Relaxed structures: P63/mmc Dy(10-10) on P21/c La2Si2O7(001)

5 cells of Dy(10-10) on 2 of La2Si2O7(001), with [0001] along [100]; the film is strained by −2.5% and −3.4% in the plane and +1.7% along its normal. The learned potential PET-MAD placed the film on the substrate, for up to three pairs of terminations. DFT then relaxed up to 6 Å on each side of the interface, with the rest of the substrate held and the rest of the film rigid, and the same atoms of each slab alone.

The interface (Dy40La24O84Si24), relaxed in r2SCAN+rVV10:
172
Lattice="5.4243 0 0 0 17.4915 0 0 0 46.08" pbc="T T F"
O 3.498 3.251 6.907
O 3.498 11.997 6.907
La 1.684 2.153 7.445
La 1.684 10.898 7.445
O 0.544 3.92 7.53
O 0.544 12.666 7.53
Si 4.408 4.219 7.85
Si 4.408 12.964 7.85
O 4.05 5.777 7.885
O 4.05 14.523 7.885
O 0.098 1.232 9.118
O 1.246 6.981 9.055
La 4.316 7.543 9.142
O 0.098 9.978 9.118
O 1.246 15.727 9.055
La 4.316 16.289 9.142
O 2.94 1.236 9.352
O 4.152 3.617 9.394
O 2.94 9.982 9.352
O 4.152 12.363 9.394
Si 4.285 2.062 9.819
Si 4.285 10.808 9.819
Si 1.471 6.635 10.598
Si 1.471 15.381 10.598
O 1.414 5.079 11.069
O 2.853 7.35 11.102
O 1.414 13.825 11.069
O 2.853 16.096 11.102
O 0.222 7.448 11.323
O 0.222 16.194 11.323
La 1.464 0.928 11.367
O 4.529 1.913 11.405
La 1.464 9.674 11.367
O 4.529 10.659 11.405
O 1.965 2.873 12.496
O 1.965 11.619 12.496
Si 1.575 4.435 12.56
Si 1.575 13.181 12.56
La 4.201 7.076 13.247
La 4.201 15.822 13.247
O 0.219 4.668 13.44
O 2.808 5.109 13.374
O 0.219 13.414 13.44
O 2.808 13.854 13.374
O 2.728 0.295 13.537
O 2.728 9.041 13.537
O 0.138 0.736 13.603
O 0.138 9.482 13.603
La 4.169 2.703 13.73
La 4.169 11.449 13.73
Si 1.371 0.062 14.418
Si 1.371 8.808 14.418
O 0.981 7.246 14.481
O 0.981 15.992 14.481
O 3.78 6.428 15.546
O 3.78 15.173 15.546
La 1.494 5.317 15.601
La 1.494 14.063 15.601
O 2.77 3.097 15.737
O 2.77 11.843 15.737
O 1.542 0.685 15.911
O 1.542 9.431 15.911
O 0.181 3.019 15.993
O 0.181 11.764 15.993
Si 1.545 2.225 16.417
Si 1.545 10.971 16.417
Si 4.066 6.52 17.129
Si 4.066 15.266 17.129
O 0.006 5.727 17.553
O 4.07 8.061 17.635
O 0.006 14.473 17.553
O 4.07 16.806 17.635
O 2.841 5.648 17.809
O 2.841 14.394 17.809
La 4.117 3.428 17.944
La 4.117 12.174 17.944
O 1.832 2.318 18
O 1.832 11.064 18
O 4.63 1.5 19.064
Si 4.24 8.684 19.128
O 4.63 10.246 19.064
Si 4.24 17.43 19.128
La 1.442 6.043 19.815
La 1.442 14.788 19.815
O 0.049 8.01 19.942
O 0.049 16.756 19.942
O 2.884 8.451 20.009
O 2.884 17.197 20.009
O 5.393 4.078 20.105
O 5.393 12.824 20.105
O 2.803 3.637 20.172
O 2.803 12.383 20.172
La 1.41 1.67 20.299
La 1.41 10.415 20.299
Si 4.035 4.313 20.997
Si 4.036 13.057 20.984
O 3.672 14.626 21.013
O 3.665 5.88 21.06
O 1.062 15.359 22.134
La 4.179 16.573 22.091
O 5.404 1.335 22.231
La 4.234 7.824 22.211
O 5.3 10.074 22.222
O 1.01 6.61 22.261
O 2.773 1.41 22.363
O 4.178 3.68 22.512
O 4.148 12.47 22.497
O 2.702 10.183 22.747
Si 4.134 2.107 22.936
Si 4.136 10.92 23.012
Si 1.338 15.535 23.7
Si 1.366 6.69 23.836
O 2.675 16.41 24.032
O 2.899 7.119 24.154
O 0.121 16.512 24.206
La 1.371 1.193 24.345
O 0.333 7.829 24.444
O 4.241 1.721 24.493
O 1.361 14.148 24.527
O 1.009 5.253 24.604
O 4.509 10.844 24.579
La 1.246 10.266 24.805
O 1.469 2.861 25.943
Si 1.35 4.467 26.009
Si 1.413 13.878 26.137
La 4.101 16.499 26.095
La 4.267 6.796 26.174
O 1.458 12.266 26.295
O 2.685 5.096 26.689
O 0.146 14.611 26.903
O 2.698 14.623 26.859
O 0.122 4.862 27.025
Dy 1.55 1.783 28.002
Dy 1.55 12.015 28.506
Dy 1.472 15.944 28.453
Dy 1.637 5.674 28.693
Dy 1.585 8.784 28.727
Dy 4.324 3.92 28.806
Dy 4.212 14.165 28.877
Dy 4.248 0.331 29.662
Dy 4.282 10.662 29.714
Dy 4.299 7.239 29.893
Dy 1.577 3.424 31.226
Dy 1.539 14.061 31.358
Dy 1.559 0.062 31.605
Dy 1.569 10.54 31.672
Dy 1.573 7.077 31.781
Dy 4.268 15.809 32.544
Dy 4.28 5.204 32.568
Dy 4.279 1.775 32.742
Dy 4.269 12.377 32.652
Dy 4.281 8.854 32.781
Dy 1.564 1.827 34.733
Dy 1.564 5.325 34.733
Dy 1.564 8.823 34.733
Dy 1.564 12.321 34.733
Dy 1.564 15.82 34.733
Dy 4.274 0.08 35.874
Dy 4.274 3.578 35.874
Dy 4.274 7.077 35.874
Dy 4.274 10.575 35.874
Dy 4.274 14.073 35.874
Dy 1.56 0.074 37.836
Dy 1.56 3.573 37.836
Dy 1.56 7.071 37.836
Dy 1.56 10.569 37.836
Dy 1.56 14.068 37.836
Dy 4.27 1.827 39.035
Dy 4.27 5.325 39.035
Dy 4.27 8.823 39.035
Dy 4.27 12.322 39.035
Dy 4.27 15.82 39.035

The strained slab of P63/mmc Dy(10-10) alone (Dy40), relaxed in r2SCAN+rVV10:
40
Lattice="5.4243 0 0 0 17.4915 0 0 0 24" pbc="T T F"
Dy 1.606 1.864 6.727
Dy 1.606 5.362 6.727
Dy 1.606 8.861 6.726
Dy 1.606 12.359 6.726
Dy 1.606 15.857 6.726
Dy 4.318 0.114 7.953
Dy 4.318 3.613 7.952
Dy 4.318 7.111 7.952
Dy 4.318 10.609 7.952
Dy 4.318 14.108 7.953
Dy 1.606 0.115 9.785
Dy 1.606 3.613 9.785
Dy 1.606 7.112 9.785
Dy 1.606 10.61 9.785
Dy 1.606 14.108 9.785
Dy 4.319 1.864 10.977
Dy 4.319 5.362 10.977
Dy 4.319 8.861 10.977
Dy 4.319 12.359 10.977
Dy 4.319 15.857 10.977
Dy 1.608 1.863 13.073
Dy 1.608 5.361 13.073
Dy 1.608 8.859 13.073
Dy 1.608 12.358 13.073
Dy 1.608 15.856 13.073
Dy 4.318 0.116 14.214
Dy 4.318 3.615 14.214
Dy 4.318 7.113 14.214
Dy 4.318 10.611 14.214
Dy 4.318 14.11 14.214
Dy 1.604 0.111 16.176
Dy 1.604 3.609 16.176
Dy 1.604 7.107 16.176
Dy 1.604 10.605 16.176
Dy 1.604 14.104 16.176
Dy 4.314 1.863 17.375
Dy 4.314 5.361 17.375
Dy 4.314 8.86 17.375
Dy 4.314 12.358 17.375
Dy 4.314 15.856 17.375

The interface (Dy40La24O84Si24), relaxed in r2SCAN+rVV10:
172
Lattice="5.4243 0 0 0 17.4915 0 0 0 46.08" pbc="T T F"
O 5.419 4.089 6.722
O 5.419 12.835 6.722
O 2.74 3.845 6.891
O 2.74 12.591 6.891
La 1.495 5.597 6.971
La 1.495 14.343 6.971
Si 4.106 4.247 7.62
Si 4.106 12.992 7.62
O 3.914 5.895 7.856
O 3.914 14.64 7.856
O 1.218 6.728 9.018
O 1.218 15.474 9.018
O 4.29 3.49 9.053
O 4.29 12.236 9.053
O 0.071 1.001 9.308
La 4.183 7.782 9.254
O 0.071 9.747 9.308
La 4.183 16.528 9.254
O 3.008 1.152 9.642
O 3.008 9.898 9.642
Si 4.346 2.062 9.826
Si 4.346 10.808 9.826
Si 1.401 6.577 10.624
Si 1.401 15.323 10.624
O 1.389 5.036 11.097
O 2.753 7.328 11.115
O 1.389 13.782 11.097
O 2.753 16.073 11.115
O 0.139 7.409 11.26
O 0.139 16.154 11.26
La 1.412 0.993 11.368
O 4.686 2.287 11.402
La 1.412 9.739 11.368
O 4.686 11.032 11.402
O 1.965 2.873 12.539
O 1.965 11.619 12.539
Si 1.575 4.435 12.602
Si 1.575 13.181 12.602
La 4.201 7.076 13.29
La 4.201 15.822 13.29
O 2.808 5.109 13.417
O 2.808 13.854 13.417
O 0.219 4.668 13.483
O 0.219 13.414 13.483
O 2.728 0.295 13.58
O 0.138 0.736 13.646
O 2.728 9.041 13.58
O 0.138 9.482 13.646
La 4.169 2.703 13.773
La 4.169 11.449 13.773
Si 1.371 0.062 14.46
O 0.981 7.246 14.524
Si 1.371 8.808 14.46
O 0.981 15.992 14.524
La 1.494 5.317 15.644
O 3.78 6.428 15.588
La 1.494 14.063 15.644
O 3.78 15.173 15.588
O 2.77 3.097 15.779
O 2.77 11.843 15.779
O 1.542 0.685 15.954
O 0.181 3.019 16.036
O 1.542 9.431 15.954
O 0.181 11.764 16.036
Si 1.545 2.225 16.46
Si 1.545 10.971 16.46
Si 4.066 6.52 17.171
Si 4.066 15.266 17.171
O 0.006 5.727 17.595
O 0.006 14.473 17.595
O 4.07 8.061 17.677
O 4.07 16.806 17.677
O 2.841 5.648 17.852
O 2.841 14.394 17.852
O 1.832 2.318 18.043
La 4.117 3.428 17.987
O 1.832 11.064 18.043
La 4.117 12.174 17.987
O 4.63 1.5 19.107
O 4.63 10.246 19.107
Si 4.24 8.684 19.171
Si 4.24 17.43 19.171
La 1.442 6.043 19.858
La 1.442 14.788 19.858
O 0.049 8.01 19.985
O 0.049 16.756 19.985
O 5.393 4.078 20.148
O 2.884 8.451 20.051
O 5.393 12.824 20.148
O 2.884 17.197 20.051
O 2.803 3.637 20.214
O 2.803 12.383 20.214
La 1.41 1.67 20.342
La 1.41 10.415 20.342
Si 4.035 4.326 21.02
Si 4.035 13.073 21.025
O 3.632 5.88 21.065
O 3.628 14.626 21.077
O 0.936 6.55 22.142
La 4.189 7.791 22.211
La 4.193 16.549 22.24
O 0.91 15.163 22.262
O 0.018 1.349 22.394
O 0.021 10.08 22.403
O 2.811 1.442 22.538
O 4.207 3.737 22.539
O 2.795 10.173 22.546
O 4.201 12.46 22.544
Si 4.176 2.187 23.008
Si 4.169 10.907 23.003
Si 1.286 6.726 23.703
Si 1.264 15.513 23.796
O 2.603 7.637 23.967
O 2.601 16.406 23.974
O 1.39 5.227 24.35
O 0.13 7.726 24.289
O 0.105 16.538 24.312
La 1.409 1.008 24.494
La 1.4 9.677 24.482
O 4.318 2.05 24.618
O 4.307 10.72 24.615
O 1.362 14.171 24.739
O 1.528 3.047 25.94
Si 1.482 4.704 25.87
O 1.496 11.907 26.111
Si 1.451 13.544 26.207
La 4.19 3.36 26.567
La 4.166 11.92 26.592
O 2.763 5.234 26.698
O 0.226 5.179 26.774
O 0.203 13.913 27.218
O 2.716 13.966 27.171
Dy 1.486 15.931 28.264
Dy 1.504 2.034 28.639
Dy 1.521 5.534 28.604
Dy 1.494 9.211 28.742
Dy 1.476 12.467 28.866
Dy 4.195 14.287 29.235
Dy 4.207 0.278 29.638
Dy 4.218 7.414 29.831
Dy 4.219 3.67 30.047
Dy 4.199 10.87 29.981
Dy 1.496 0.244 31.615
Dy 1.492 14.335 31.574
Dy 1.501 7.284 31.707
Dy 1.502 3.751 31.783
Dy 1.493 10.752 31.892
Dy 4.208 5.525 32.833
Dy 4.207 16.024 32.774
Dy 4.208 1.966 32.872
Dy 4.208 9.02 32.919
Dy 4.207 12.613 32.861
Dy 1.496 2.032 34.937
Dy 1.496 5.53 34.937
Dy 1.496 9.029 34.937
Dy 1.496 12.527 34.937
Dy 1.496 16.025 34.937
Dy 4.206 0.286 36.078
Dy 4.206 3.784 36.078
Dy 4.206 7.282 36.078
Dy 4.206 10.781 36.078
Dy 4.206 14.279 36.078
Dy 1.492 0.28 38.041
Dy 1.492 3.778 38.041
Dy 1.492 7.276 38.041
Dy 1.492 10.775 38.041
Dy 1.492 14.273 38.041
Dy 4.202 2.032 39.24
Dy 4.202 5.531 39.24
Dy 4.202 9.029 39.24
Dy 4.202 12.527 39.24
Dy 4.202 16.026 39.24
